Relaxed structures: Ama2 Sr2SnS4(100) on I-42d CuGaS2(110)

2 cells of Sr2SnS4(100) on 2 of CuGaS2(110), with [001] along [1-10]; the film is strained by +3.1% and +1.3% in the plane and −2.1% along its normal. The learned potential PET-MAD placed the film on the substrate, for up to three pairs of terminations. DFT then relaxed up to 6 Å on each side of the interface, with the rest of the substrate held and the rest of the film rigid, and the same atoms of each slab alone.

The interface (24 Cu, 24 Ga, 80 S, 8 Sn and 16 Sr atoms), relaxed in r2SCAN+rVV10:
152
Lattice="4.3727 6.0972 0 -8.5019 6.0972 0 0 0 56" pbc="T T F"
S -3.189 2.337 7.426
S -5.254 8.434 7.426
S -7.486 5.406 7.75
S -1.048 5.406 7.75
Cu -1.369 3.237 8.279
Ga -5.573 6.471 8.271
Ga 0.864 6.471 8.271
Cu -3.434 9.334 8.279
Cu -6.149 8.968 9.447
Cu 0.289 8.968 9.447
S -4.242 5.25 9.625
S 2.195 5.25 9.625
Ga -2.126 6.092 9.623
Ga 4.312 6.092 9.623
S 0.088 2.283 9.658
S -1.976 8.38 9.658
S -3.174 2.287 11.492
Ga -1.013 3.061 11.502
S -7.455 5.346 11.509
S -1.018 5.346 11.509
Cu -5.294 6.093 11.487
Cu 1.143 6.093 11.487
S -5.239 8.384 11.492
Ga -3.078 9.158 11.502
Cu 0 0 13.378
S 0.029 2.285 13.38
Ga -4.251 3.049 13.378
Ga 2.186 3.049 13.378
S -4.22 5.337 13.376
S 2.218 5.337 13.376
Cu -2.065 6.097 13.378
S -2.035 8.382 13.38
S -3.187 2.288 15.255
Cu -1.032 3.049 15.253
S -1.003 5.334 15.252
Ga -5.283 6.097 15.253
Ga 1.154 6.097 15.253
S -5.252 8.385 15.255
Cu -3.097 9.146 15.253
S -3.067 11.431 15.252
Ga 0 0 17.129
S 0.031 2.288 17.128
Cu -4.251 3.049 17.129
Cu 2.186 3.049 17.129
S -4.221 5.334 17.131
S 2.216 5.334 17.131
Ga -2.065 6.097 17.129
S -2.033 8.385 17.128
Ga -1.032 3.049 19.005
S -7.438 5.337 19.007
S -1.001 5.337 19.007
Cu -5.283 6.097 19.005
Cu 1.154 6.097 19.005
S -5.254 8.382 19.003
S 1.183 8.382 19.003
Ga -3.097 9.146 19.005
Cu 0 0 20.881
S 0.029 2.285 20.883
Ga -4.251 3.049 20.881
Ga 2.186 3.049 20.881
S -4.22 5.337 20.879
S 2.218 5.337 20.879
Cu -2.065 6.097 20.881
S -2.035 8.382 20.883
S -3.187 2.288 22.758
Cu -1.032 3.049 22.757
S -1.003 5.334 22.755
Ga -5.283 6.097 22.757
Ga 1.154 6.097 22.757
S -5.252 8.385 22.758
Cu -3.097 9.146 22.757
S -3.067 11.431 22.755
Ga -0.012 0.015 24.618
S 0.034 2.296 24.614
Cu -4.265 3.067 24.62
Ga -2.049 6.09 24.631
S -2.033 8.377 24.592
S -4.216 5.344 24.651
S 2.212 5.326 24.651
Cu -6.306 9.134 24.664
Ga -3.16 9.106 26.43
Ga -1.026 3.045 26.513
S -7.384 5.309 26.482
S -0.967 5.343 26.513
S 1.186 8.359 26.452
Cu -5.18 6.071 26.614
Cu 1.285 6.065 26.645
S -5.306 8.357 26.573
Cu -2.621 6.097 27.829
Cu 3.965 6.243 27.811
S -2.105 8.27 28.284
Ga 0.074 9.031 28.315
S -0.067 2.297 28.405
Ga 2.037 3.163 28.405
S -4.468 5.193 28.623
S 2.146 5.365 28.622
Sr -2.956 10.509 30.032
S 1.194 8.282 30.174
S -5.403 8.799 30.466
Sr -2.98 4.974 31.235
S -0.092 0.887 31.472
S -0.115 4.791 31.646
S -2.497 7.851 31.744
Sn -0.21 7.203 31.823
Sn -6.336 7.263 32.126
S -5.589 5.001 32.366
Sr 2.543 5.093 32.77
S 0.925 7.818 33.854
Sr -0.61 2.869 34.134
S -6.081 8.545 34.1
Sr -2.261 9.096 34.405
S -1.9 5.607 34.896
S -3.938 11.713 34.903
S -1.708 2.286 36.821
S -5.144 4.106 36.823
S 1.294 4.106 36.823
Sn -2.769 4.479 36.82
Sr -6.304 6.936 36.826
Sr 0.134 6.936 36.826
S -3.773 8.383 36.821
Sn -4.834 10.576 36.82
S -1.891 5.608 38.746
S -3.956 11.705 38.746
Sr -0.256 3.021 39.27
Sr -2.32 9.118 39.27
S -5.784 8.404 39.792
S 0.653 8.404 39.792
S -0.489 1.409 41.717
Sr -3.108 4.646 41.711
Sr 3.329 4.646 41.711
S -6.154 4.843 41.715
S 0.283 4.843 41.715
Sn -6.572 7.209 41.718
Sn -0.135 7.209 41.718
S -2.554 7.506 41.717
S -5.783 8.407 43.638
S 0.654 8.407 43.638
Sr -0.237 3.014 44.172
Sr -2.392 9.066 44.221
S -1.965 5.572 44.641
S -3.887 11.65 44.599
Sr -5.952 6.743 46.175
Sr -0.036 6.986 46.458
S -1.775 2.182 46.552
S 1.488 4.309 46.61
Sn -2.742 4.411 46.616
S -5.072 3.975 46.672
Sn -4.598 10.732 46.724
S -3.724 8.505 46.874
S -7.984 6.138 48.331
S -1.653 5.411 48.495
Sr -0.047 2.931 48.604

The strained slab of Ama2 Sr2SnS4(100) alone (32 S, 8 Sn and 16 Sr atoms), relaxed in r2SCAN+rVV10:
56
Lattice="4.3727 6.0972 0 -8.5019 6.0972 0 0 0 32" pbc="T T F"
Sr -2.479 9.259 6.63
S 0.366 8.526 6.773
S -5.405 8.844 6.923
S -0.402 1.476 8.386
Sn -6.516 7.456 8.547
S 0.114 4.833 8.592
S -6.065 5.058 8.645
Sn -0.233 7.182 8.656
S -2.655 7.385 8.703
Sr -3.03 4.469 8.791
Sr 3.028 4.894 9.076
S 0.623 8.293 10.627
S -5.864 8.43 10.662
Sr -0.306 2.908 11.049
Sr -2.359 9.128 11.081
S -1.902 5.551 11.628
S -3.973 11.727 11.643
S -1.73 2.257 13.547
S -5.166 4.077 13.548
S 1.271 4.077 13.548
Sn -2.791 4.45 13.545
S -3.795 8.355 13.547
Sn -4.856 10.548 13.545
Sr -6.326 6.907 13.551
Sr 0.111 6.907 13.551
S -1.914 5.579 15.471
S -3.978 11.677 15.471
Sr -0.278 2.992 15.995
Sr -2.343 9.09 15.995
S -5.806 8.375 16.518
S 0.631 8.375 16.518
S -0.511 1.381 18.442
Sr -3.131 4.618 18.437
Sr 3.306 4.618 18.437
S -6.177 4.814 18.441
S 0.26 4.814 18.441
Sn -6.594 7.181 18.443
Sn -0.157 7.181 18.443
S -2.576 7.478 18.442
S -5.806 8.379 20.364
S 0.632 8.379 20.364
Sr -0.259 2.986 20.897
Sr -2.415 9.037 20.947
S -3.909 11.621 21.324
S -1.988 5.544 21.366
Sr -5.975 6.714 22.901
Sr -0.058 6.957 23.183
S -1.797 2.153 23.277
S 1.465 4.28 23.336
Sn -2.764 4.382 23.341
S -5.094 3.946 23.397
Sn -4.62 10.703 23.449
S -3.746 8.477 23.6
S -8.006 6.109 25.056
S -1.676 5.383 25.22
Sr -0.07 2.903 25.33
